Relaxed structures from a DFT study of interstitial O in a stack of orthorhombic Hf0.5Zr0.5O2 between TiN(111) electrodes with 5.6 more O per nm²

They can include metastable forms and reference structures, such as a clean host or a free molecule. Learned potentials proposed many of the starting structures, and made any amorphous part.

A periodic cell (Hf36N60O163Ti80Zr36), relaxed in r2SCAN:
375
Lattice="15.1531 0 0 0 10.5307 0 -0.4786 1.3889 25.1728" pbc="T T T"
Ti 1.726 2.482 0.029
Ti 7.71 2.511 0.017
Ti 10.668 2.494 0.002
Ti 4.685 2.552 0.016
Ti 9.178 5.065 0.028
Ti 12.284 5.223 0.02
Ti 1.698 7.759 0.039
Ti 4.671 7.826 0.012
Ti 7.741 7.786 0.006
Ti 10.748 7.802 0.024
Ti 9.2 10.333 0.041
Ti 3.187 10.353 0.049
Ti 3.226 5.103 0.065
N 12.262 3.442 1.008
N 1.678 0.758 1.131
N 4.698 0.774 1.123
N 7.71 0.763 1.133
N 10.73 0.755 1.106
N 13.787 0.827 1.057
N 0.192 3.424 1.08
N 6.206 3.42 1.119
N 1.67 6.016 1.12
N 7.712 6.033 1.128
N 10.751 6 1.074
N 4.702 6.057 1.14
N 13.789 6.071 1.088
N 0.145 8.692 1.076
N 6.213 8.683 1.111
N 12.281 8.706 1.087
N 3.201 3.385 1.167
N 9.205 3.358 1.168
N 3.185 8.646 1.166
N 9.234 8.626 1.157
Ti 13.8 4.305 2.246
Ti 3.176 1.649 2.307
Ti 9.236 1.637 2.308
Ti 0.135 1.654 2.28
Ti 6.208 1.655 2.312
Ti 12.291 1.681 2.259
Ti 1.674 4.283 2.295
Ti 4.711 4.278 2.33
Ti 7.708 4.269 2.328
Ti 10.739 4.263 2.278
Ti 0.123 6.92 2.281
Ti 3.2 6.927 2.323
Ti 6.21 6.92 2.305
Ti 9.239 6.911 2.302
Ti 12.292 6.94 2.292
Ti 4.7 9.54 2.317
Ti 7.722 9.534 2.326
Ti 10.747 9.547 2.287
Ti 1.674 9.553 2.294
Ti 13.785 9.585 2.267
N 1.658 2.538 3.536
N 10.76 2.53 3.533
N 13.788 2.551 3.509
N 0.143 5.173 3.525
N 12.276 5.174 3.513
N 1.653 7.799 3.532
N 10.765 7.793 3.539
N 13.789 7.814 3.52
N 0.143 10.443 3.526
N 12.277 10.45 3.513
N 4.701 2.52 3.565
N 7.724 2.512 3.572
N 6.21 5.148 3.569
N 9.236 5.145 3.554
N 3.183 5.166 3.556
N 4.704 7.791 3.569
N 7.728 7.777 3.569
N 3.184 10.431 3.554
N 6.21 10.411 3.564
N 9.234 10.411 3.559
Ti 7.712 0.749 4.815
Ti 1.649 0.796 4.781
Ti 4.708 0.769 4.807
Ti 10.757 0.779 4.781
Ti 13.787 0.788 4.772
Ti 0.14 3.423 4.767
Ti 3.176 3.41 4.799
Ti 6.222 3.371 4.831
Ti 9.245 3.407 4.806
Ti 12.284 3.427 4.759
Ti 4.707 6.035 4.804
Ti 7.714 6.017 4.813
Ti 10.752 6.038 4.783
Ti 13.79 6.047 4.784
Ti 1.65 6.056 4.781
Ti 6.22 8.639 4.826
Ti 0.14 8.687 4.768
Ti 3.174 8.679 4.794
Ti 9.248 8.665 4.8
Ti 12.287 8.691 4.764
N 3.177 1.685 5.95
N 12.277 1.689 5.945
N 1.653 4.307 5.949
N 10.758 4.316 5.945
N 1.655 9.576 5.944
N 10.764 9.583 5.941
N 6.204 1.605 6.022
N 9.256 1.64 5.976
N 0.149 1.666 5.976
N 7.736 4.229 6.04
N 4.684 4.27 5.985
N 13.777 4.305 5.973
N 0.148 6.929 5.971
N 6.205 6.873 6.02
N 9.263 6.903 5.974
N 12.278 6.949 5.951
N 3.174 6.952 5.952
N 4.684 9.538 5.984
N 7.739 9.496 6.031
N 13.78 9.573 5.964
Ti 1.693 2.566 7.049
Ti 10.781 2.584 7.038
Ti 3.156 5.219 7.038
Ti 12.221 5.199 7.039
Ti 1.684 7.831 7.045
Ti 10.789 7.855 7.042
Ti 3.155 10.482 7.033
Ti 12.231 10.47 7.034
Ti 7.73 2.418 7.117
Ti 4.677 2.533 7.088
Ti 13.786 2.561 7.059
Ti 6.198 5.099 7.099
Ti 0.161 5.172 7.067
Ti 9.261 5.18 7.092
Ti 7.742 7.689 7.106
Ti 4.673 7.798 7.085
Ti 13.79 7.829 7.059
Ti 0.157 10.435 7.063
Ti 6.21 10.356 7.104
Ti 9.266 10.445 7.086
O 3.14 8.761 8.238
O 1.635 0.836 8.339
O 10.76 0.861 8.271
O 3.18 3.481 8.267
O 12.307 3.485 8.328
O 1.633 6.114 8.332
O 10.751 6.145 8.29
O 12.322 8.767 8.3
O 4.609 5.938 8.433
O 4.583 0.639 8.502
O 7.611 0.611 8.473
O 13.97 0.786 8.517
O 6.322 3.226 8.49
O 9.352 3.269 8.512
O -0.017 3.411 8.511
O 7.579 5.877 8.488
O 13.973 6.051 8.526
O 6.398 8.521 8.491
O 9.362 8.521 8.5
O -0.031 8.685 8.527
Hf 0.459 1.755 9.803
Hf 13.441 4.419 9.804
Hf 0.462 7.028 9.815
Hf 8.026 9.461 9.849
Hf 13.455 9.665 9.797
Hf 5.823 1.572 9.916
Hf 8.047 4.208 9.884
Hf 5.829 6.83 9.887
Hf 10.61 1.947 10.015
Hf 3.252 4.535 10.022
Hf 3.273 9.835 9.989
Hf 10.561 7.184 10.058
O 12.061 5.786 10.629
O 4.587 8.424 10.563
O 12.085 11.075 10.621
O 1.827 3.146 10.659
O 9.222 5.757 10.745
O 1.828 8.433 10.651
O 4.591 3.105 10.801
O 12.007 8.523 10.828
O 9.305 11.068 10.756
O 1.888 0.624 10.889
O 7.239 2.58 10.884
O 12.009 3.261 10.866
O 6.625 5.189 10.869
O 1.862 5.855 10.861
O 6.701 10.51 10.889
O 7.171 7.876 10.958
O 14.499 3.167 11.119
O 4.374 5.867 11.119
O 14.496 8.421 11.145
O 14.561 11.053 11.142
O 14.54 5.805 11.164
O 9.428 8.636 11.186
O 4.423 0.629 11.261
O 9.483 3.311 11.255
Zr 3.068 2.08 12.112
Zr 10.837 4.704 12.121
Zr 3.105 7.346 12.101
Zr 10.848 10.018 12.065
Zr 13.029 1.912 12.159
Zr 0.873 4.541 12.196
Zr 13.028 7.209 12.193
Zr 0.92 9.801 12.2
O 10.655 6.821 12.287
Zr 8.416 1.702 12.412
Zr 5.454 4.376 12.428
Zr 5.508 9.497 12.36
Zr 8.419 7.062 12.497
O 4.91 7.601 12.92
O 1.631 3.043 13.438
O 6.843 3.116 13.404
O 11.813 3.206 13.415
O 12.397 5.64 13.392
O 2.121 5.817 13.419
O 7.066 5.758 13.386
O 1.682 8.327 13.448
O 11.908 8.547 13.43
O 7.029 11.045 13.437
O 12.284 10.989 13.427
O 7.051 8.47 13.453
O 2.123 11.081 13.456
O 4.269 2.591 13.741
O 9.608 10.562 13.663
O 9.653 5.219 13.802
O 14.182 2.45 13.887
O -0.198 5.072 13.943
O 14.205 7.712 13.906
O -0.243 10.354 13.9
O 9.192 2.593 14.072
O 4.748 5.143 14.199
O 9.241 7.889 14.198
O 4.76 10.291 14.18
Hf 10.889 1.617 14.622
Hf 10.928 6.868 14.602
Hf 0.712 1.558 14.707
Hf 5.803 1.595 14.719
Hf 3.003 4.23 14.677
Hf 13.252 4.192 14.688
Hf 8.039 4.274 14.696
Hf 0.759 6.847 14.711
Hf 13.24 9.502 14.716
Hf 5.666 6.945 14.769
Hf 3.004 9.491 14.823
Hf 8.112 9.581 14.762
O 3.733 7.601 15.034
O 11.832 2.972 15.914
O 12.178 5.605 15.87
O 7.125 5.68 15.941
O 11.814 8.241 15.913
O 12.157 10.879 15.922
O 1.717 2.975 15.959
O 6.745 3.026 15.959
O 2.071 5.608 15.958
O 1.529 8.329 16.034
O 6.693 8.348 15.989
O 2.048 10.92 16.007
O 7.131 10.96 15.99
O 9.795 1.07 16.372
O 9.827 6.366 16.405
O 14.823 1.045 16.451
O 4.779 1.17 16.516
O 4.055 3.742 16.483
O 14.207 3.694 16.481
O 9.104 3.757 16.476
O -0.305 6.318 16.454
O 14.14 9.01 16.525
O 9.09 9.041 16.552
O 4.923 6.402 16.798
O 3.912 9.233 16.84
Zr 13.178 1.939 17.222
Zr 8.165 1.976 17.224
Zr 10.802 4.6 17.172
Zr 8.148 7.221 17.213
Zr 13.197 7.217 17.195
Zr 3.139 7.293 17.173
Zr 10.805 9.85 17.232
Zr 3.088 1.968 17.288
Zr 0.733 4.586 17.258
Zr 5.75 4.587 17.279
Zr 0.697 9.848 17.311
Zr 5.749 9.901 17.302
O 12.193 5.85 18.429
O 11.817 3.218 18.469
O 2.117 5.869 18.527
O 7.184 5.861 18.537
O 11.821 8.477 18.48
O 7.148 11.144 18.534
O 12.179 11.12 18.524
O 1.732 3.245 18.574
O 6.804 3.24 18.571
O 1.727 8.503 18.599
O 6.766 8.505 18.574
O 2.07 11.149 18.594
O 9.819 5.166 18.941
O 9.185 2.537 18.984
O 14.233 2.529 18.962
O -0.3 5.194 18.989
O 9.17 7.804 18.987
O 14.231 7.827 18.965
O 9.804 10.44 19.002
O 4.114 2.554 19.066
O 4.79 5.125 19.126
O 4.099 7.797 19.12
O -0.314 10.455 19.08
O 4.784 10.475 19.121
Hf 13.159 4.276 19.691
Hf 0.735 6.922 19.738
Hf 10.869 6.905 19.71
Hf 0.704 1.674 19.823
Hf 5.816 1.675 19.791
Hf 10.839 1.665 19.766
Hf 3.084 4.297 19.826
Hf 8.191 4.297 19.786
Hf 5.798 6.903 19.755
Hf 3.124 9.533 19.799
Hf 8.154 9.527 19.784
Hf 13.16 9.514 19.757
O 12.2 5.626 20.948
O 11.835 2.995 21.04
O 11.808 8.253 21.034
O 7.128 5.596 21.09
O 7.137 10.876 21.086
O 12.208 10.937 21.136
O 1.689 3.008 21.176
O 6.771 3.013 21.186
O 2.092 5.654 21.155
O 6.79 8.244 21.186
O 1.68 8.271 21.182
O 2.135 10.892 21.172
O 9.731 6.279 21.334
O 14.195 3.653 21.365
O -0.323 6.36 21.411
O 9.764 11.551 21.433
O 9.223 3.639 21.457
O 4.787 6.339 21.485
O 9.201 8.909 21.482
O 14.139 8.983 21.453
O -0.295 11.567 21.547
O 4.805 11.622 21.509
O 4.105 3.677 21.571
O 4.112 8.931 21.578
Zr 8.205 1.941 22.236
Zr 10.823 9.817 22.222
Zr 3.152 1.942 22.257
Zr 13.265 2.058 22.328
Zr 0.473 4.708 22.341
Zr 10.852 4.68 22.279
Zr 8.206 7.126 22.26
Zr 3.154 7.163 22.28
Zr 0.604 9.809 22.252
Zr 5.702 4.678 22.38
Zr 5.703 9.928 22.379
Zr 13.257 7.229 22.455
O 11.723 6.254 23.32
O 14.056 5.474 23.612
O 11.842 3.173 23.74
O 11.85 8.761 23.725
O -0.291 3.006 23.838
O 9.606 5.279 23.83
O 7.046 5.802 23.773
O -0.267 8.373 23.826
O 7.178 10.993 23.794
O 5.727 3.181 23.913
O 1.435 5.66 23.934
O 4.227 5.689 23.889
O 5.725 8.462 23.924
O 1.22 10.879 23.94
O 4.223 10.936 23.895
O 13.315 11.145 23.887
O 8.658 2.836 24.009
O 2.729 2.946 23.991
O 2.718 8.242 23.98
O 8.717 8.165 23.987
O 10.226 10.873 23.972
Ti 13.392 3.978 25.078
Ti -0.322 6.592 25.104
Ti 13.309 9.219 25.101
Ti -0.297 11.869 25.142
Ti 5.699 6.574 25.168
Ti 5.72 11.834 25.16
Ti 11.777 11.85 25.152

A periodic cell (Hf36N60O163Ti80Zr36), relaxed in r2SCAN:
375
Lattice="15.1531 0 0 0 10.5307 0 -0.4786 1.3889 25.1728" pbc="T T T"
Ti 1.738 2.483 0.027
Ti 7.724 2.506 0.01
Ti 10.685 2.488 0.002
Ti 4.696 2.551 0.012
Ti 9.196 5.066 0.023
Ti 12.302 5.221 0.024
Ti 1.714 7.762 0.038
Ti 4.681 7.824 0.009
Ti 7.753 7.783 -0.001
Ti 10.765 7.797 0.022
Ti 9.213 10.33 0.035
Ti 3.196 10.352 0.045
Ti 3.234 5.102 0.065
N 12.276 3.439 1.01
N 1.691 0.757 1.13
N 4.71 0.773 1.117
N 7.723 0.761 1.127
N 10.743 0.752 1.105
N 13.8 0.824 1.059
N 0.205 3.424 1.079
N 6.219 3.418 1.112
N 1.681 6.016 1.118
N 7.726 6.03 1.12
N 10.765 5.996 1.072
N 4.714 6.055 1.136
N 13.804 6.069 1.1
N 0.157 8.691 1.073
N 6.226 8.681 1.105
N 12.297 8.702 1.087
N 3.213 3.384 1.165
N 9.217 3.355 1.164
N 3.198 8.646 1.165
N 9.247 8.623 1.152
Ti 13.815 4.303 2.249
Ti 3.189 1.649 2.305
Ti 9.248 1.633 2.304
Ti 0.148 1.652 2.281
Ti 6.222 1.655 2.305
Ti 12.306 1.678 2.261
Ti 1.689 4.283 2.296
Ti 4.724 4.277 2.325
Ti 7.719 4.268 2.322
Ti 10.752 4.261 2.275
Ti 0.138 6.919 2.286
Ti 3.213 6.927 2.321
Ti 6.224 6.919 2.299
Ti 9.254 6.908 2.298
Ti 12.306 6.937 2.295
Ti 4.711 9.538 2.313
Ti 7.734 9.533 2.321
Ti 10.759 9.544 2.285
Ti 1.69 9.553 2.295
Ti 13.799 9.585 2.267
N 1.672 2.538 3.536
N 10.774 2.528 3.529
N 13.804 2.549 3.511
N 9.25 5.143 3.55
N 0.159 5.172 3.528
N 12.292 5.172 3.515
N 1.666 7.798 3.533
N 10.779 7.791 3.537
N 13.804 7.812 3.522
N 0.157 10.44 3.528
N 12.291 10.447 3.514
N 4.714 2.521 3.561
N 7.737 2.512 3.567
N 6.224 5.148 3.563
N 3.197 5.167 3.556
N 4.717 7.791 3.565
N 7.742 7.777 3.563
N 3.197 10.431 3.552
N 6.223 10.411 3.558
N 9.246 10.409 3.555
Ti 1.663 0.798 4.781
Ti 4.723 0.769 4.802
Ti 7.723 0.753 4.808
Ti 10.77 0.777 4.779
Ti 13.803 0.787 4.775
Ti 0.155 3.422 4.77
Ti 3.19 3.412 4.801
Ti 6.234 3.37 4.825
Ti 9.263 3.404 4.799
Ti 12.297 3.426 4.759
Ti 4.722 6.035 4.8
Ti 7.729 6.017 4.806
Ti 10.768 6.035 4.779
Ti 13.81 6.047 4.793
Ti 1.665 6.056 4.787
Ti 6.234 8.638 4.822
Ti 0.154 8.683 4.772
Ti 3.186 8.677 4.795
Ti 9.262 8.663 4.796
Ti 12.303 8.689 4.765
N 3.19 1.688 5.946
N 12.29 1.688 5.945
N 10.773 4.312 5.939
N 1.669 9.571 5.947
N 10.776 9.581 5.938
N 6.215 1.607 6.017
N 9.267 1.64 5.969
N 0.164 1.663 5.979
N 7.749 4.227 6.032
N 1.671 4.308 5.957
N 4.705 4.274 5.987
N 13.795 4.305 5.978
N 0.166 6.925 5.978
N 6.222 6.875 6.005
N 9.277 6.902 5.97
N 12.296 6.949 5.954
N 3.193 6.955 5.958
N 4.697 9.539 5.978
N 7.752 9.494 6.029
N 13.794 9.57 5.969
Ti 10.791 2.582 7.034
Ti 3.184 5.222 7.042
Ti 12.23 5.196 7.035
Ti 10.802 7.853 7.037
Ti 3.171 10.487 7.025
Ti 12.239 10.469 7.032
Ti 7.741 2.415 7.114
Ti 4.688 2.535 7.086
Ti 1.706 2.566 7.053
Ti 13.8 2.562 7.059
Ti 6.222 5.119 7.099
Ti 0.181 5.171 7.082
Ti 9.275 5.18 7.085
Ti 7.751 7.672 7.112
Ti 1.694 7.823 7.056
Ti 4.708 7.799 7.084
Ti 13.812 7.825 7.07
Ti 0.174 10.429 7.066
Ti 6.222 10.355 7.098
Ti 9.279 10.446 7.079
O 3.148 8.764 8.239
O 10.765 0.862 8.267
O 3.192 3.489 8.265
O 12.316 3.484 8.326
O 10.762 6.145 8.284
O 12.33 8.765 8.298
O 1.654 0.829 8.352
O 7.661 5.846 8.436
O 4.675 5.986 8.415
O 1.668 6.104 8.377
O 4.588 0.649 8.489
O 7.623 0.62 8.458
O 13.977 0.782 8.517
O 6.333 3.229 8.485
O 9.352 3.27 8.514
O -0.003 3.405 8.507
O 13.994 6.053 8.535
O 6.382 8.525 8.467
O 9.372 8.527 8.49
O -0.005 8.686 8.55
Hf 0.443 1.748 9.796
Hf 13.43 4.436 9.805
Hf 8.037 9.483 9.833
Hf 13.453 9.662 9.795
Hf 5.803 1.583 9.916
Hf 8.027 4.233 9.867
Hf 0.495 7.042 9.872
Hf 10.599 1.96 10.007
Hf 3.178 4.544 10.025
Hf 5.736 6.9 9.973
Hf 10.557 7.189 10.048
Hf 3.244 9.846 9.967
O 12.044 5.79 10.625
O 4.583 8.511 10.577
O 12.077 11.078 10.609
O 1.795 3.134 10.666
O 9.216 5.762 10.743
O 1.878 8.433 10.742
O 4.552 3.106 10.778
O 6.593 5.226 10.842
O 12.012 8.519 10.824
O 9.291 11.089 10.75
O 1.862 0.606 10.897
O 7.186 2.626 10.909
O 11.991 3.272 10.864
O 1.814 5.839 10.924
O 7.238 7.871 10.875
O 6.693 10.526 10.88
O 14.478 3.171 11.109
O 4.294 5.858 11.101
O 14.539 11.056 11.148
O 4.391 0.633 11.245
O 9.459 3.318 11.244
O 14.509 5.819 11.18
O 14.499 8.428 11.161
O 9.449 8.662 11.174
Zr 3.046 2.078 12.107
Zr 10.817 4.705 12.117
Zr 10.849 10.028 12.055
Zr 13.009 1.916 12.155
Zr 0.826 4.528 12.216
Zr 13.011 7.206 12.199
Zr 0.87 9.799 12.206
O 10.639 6.824 12.286
Zr 3.177 7.321 12.332
Zr 8.399 1.716 12.4
Zr 5.455 4.349 12.371
Zr 5.512 9.517 12.371
Zr 8.429 7.092 12.473
O 5.164 7.489 12.699
O 1.616 3.036 13.45
O 6.828 3.133 13.415
O 11.795 3.201 13.415
O 12.38 5.632 13.384
O 7.118 5.762 13.388
O 1.55 8.321 13.448
O 7.105 8.528 13.406
O 11.883 8.558 13.425
O 12.273 10.995 13.43
O 7.03 11.074 13.441
O 2.077 5.783 13.461
O 2.091 11.08 13.45
O 4.25 2.58 13.731
O 9.609 10.57 13.651
O 9.681 5.202 13.827
O 14.172 2.456 13.881
O 14.145 7.693 13.939
O 14.876 10.358 13.903
O -0.232 5.071 13.961
O 9.181 2.591 14.064
O 4.738 5.143 14.118
O 9.237 7.885 14.209
O 4.778 10.311 14.184
Hf 10.875 1.616 14.619
Hf 10.918 6.865 14.602
O 3.728 7.603 14.583
Hf 0.695 1.556 14.715
Hf 5.789 1.604 14.717
Hf 3.001 4.221 14.664
Hf 13.222 4.185 14.69
Hf 8.045 4.273 14.694
Hf 0.716 6.841 14.726
Hf 5.708 6.933 14.666
Hf 2.996 9.484 14.732
Hf 13.213 9.5 14.718
Hf 8.129 9.602 14.763
O 11.814 2.97 15.919
O 12.171 5.608 15.875
O 7.104 5.674 15.931
O 11.797 8.246 15.92
O 6.702 8.326 15.94
O 12.144 10.88 15.931
O 1.701 2.977 15.962
O 6.736 3.025 15.961
O 2.07 5.609 15.973
O 1.577 8.294 16.03
O 2.039 10.909 16.002
O 7.113 10.953 15.989
O 9.768 1.06 16.357
O 4.058 3.722 16.45
O 9.815 6.363 16.406
O 14.809 1.043 16.458
O 4.757 1.15 16.517
O 14.189 3.691 16.483
O 9.094 3.751 16.481
O -0.314 6.318 16.48
O 14.151 8.995 16.511
O 4.829 6.397 16.629
O 9.078 9.042 16.561
O 3.962 9.106 16.672
Zr 13.164 1.938 17.227
Zr 8.142 1.973 17.223
Zr 5.729 4.606 17.242
Zr 10.787 4.6 17.175
Zr 8.135 7.221 17.195
Zr 13.177 7.219 17.198
Zr 3.096 7.255 17.189
Zr 10.791 9.854 17.238
Zr 3.072 1.96 17.279
Zr 0.713 4.58 17.26
Zr 0.698 9.845 17.298
Zr 5.725 9.876 17.256
O 12.171 5.853 18.433
O 11.798 3.219 18.474
O 2.087 5.877 18.541
O 7.141 5.872 18.511
O 6.743 8.503 18.548
O 11.806 8.48 18.483
O 7.129 11.136 18.527
O 12.158 11.123 18.531
O 1.719 3.249 18.575
O 6.773 3.244 18.554
O 1.716 8.511 18.602
O 2.054 11.148 18.589
O 9.789 5.169 18.939
O 9.159 2.533 18.983
O 14.216 2.529 18.966
O -0.319 5.188 18.997
O 9.145 7.802 18.984
O 14.21 7.826 18.968
O 9.785 10.442 19.003
O 4.095 2.558 19.058
O 4.744 5.154 19.057
O 4.086 7.801 19.076
O -0.33 10.451 19.067
O 4.738 10.462 19.058
Hf 13.139 4.277 19.697
Hf 5.78 6.91 19.745
Hf 10.844 6.907 19.712
Hf 0.686 1.667 19.818
Hf 5.792 1.664 19.767
Hf 10.815 1.667 19.77
Hf 3.071 4.296 19.823
Hf 8.162 4.291 19.773
Hf 0.703 6.922 19.75
Hf 3.107 9.533 19.811
Hf 8.128 9.527 19.768
Hf 13.146 9.517 19.761
O 12.176 5.625 20.95
O 11.811 2.993 21.044
O 11.787 8.253 21.034
O 7.103 5.597 21.069
O 7.109 10.872 21.076
O 12.188 10.936 21.141
O 1.674 2.998 21.175
O 6.746 3.006 21.164
O 2.068 5.641 21.156
O 6.769 8.242 21.166
O 1.663 8.262 21.19
O 2.113 10.883 21.168
O 9.712 6.283 21.34
O 9.195 3.642 21.445
O 14.174 3.65 21.371
O -0.346 6.354 21.417
O 9.741 11.552 21.437
O 4.751 6.319 21.453
O 9.175 8.915 21.473
O 14.123 8.978 21.452
O -0.313 11.562 21.54
O 4.767 11.599 21.471
O 4.096 3.671 21.559
O 4.105 8.911 21.565
Zr 3.134 1.939 22.249
Zr 8.179 1.942 22.229
Zr 10.801 9.812 22.22
Zr 13.247 2.051 22.327
Zr 0.456 4.701 22.348
Zr 10.829 4.676 22.277
Zr 3.132 7.142 22.284
Zr 8.184 7.133 22.253
Zr 0.586 9.806 22.257
Zr 5.69 4.679 22.373
Zr 5.685 9.928 22.377
Zr 13.235 7.228 22.463
O 11.707 6.246 23.326
O 14.051 5.475 23.622
O 11.848 3.169 23.742
O 11.857 8.763 23.716
O -0.278 3.011 23.837
O 9.595 5.258 23.83
O 7.043 5.812 23.751
O -0.254 8.378 23.824
O 7.183 10.992 23.782
O 5.741 3.179 23.901
O 1.443 5.667 23.924
O 4.234 5.686 23.878
O 5.737 8.46 23.916
O 1.231 10.884 23.934
O 4.236 10.931 23.883
O 13.328 11.145 23.888
O 8.668 2.824 24
O 2.74 2.945 23.987
O 2.728 8.241 23.98
O 8.733 8.161 23.977
O 10.24 10.87 23.975
Ti 13.402 3.972 25.082
Ti -0.318 6.599 25.103
Ti 13.319 9.203 25.098
Ti -0.285 11.872 25.141
Ti 5.71 6.571 25.162
Ti 5.734 11.831 25.156
Ti 11.789 11.848 25.154
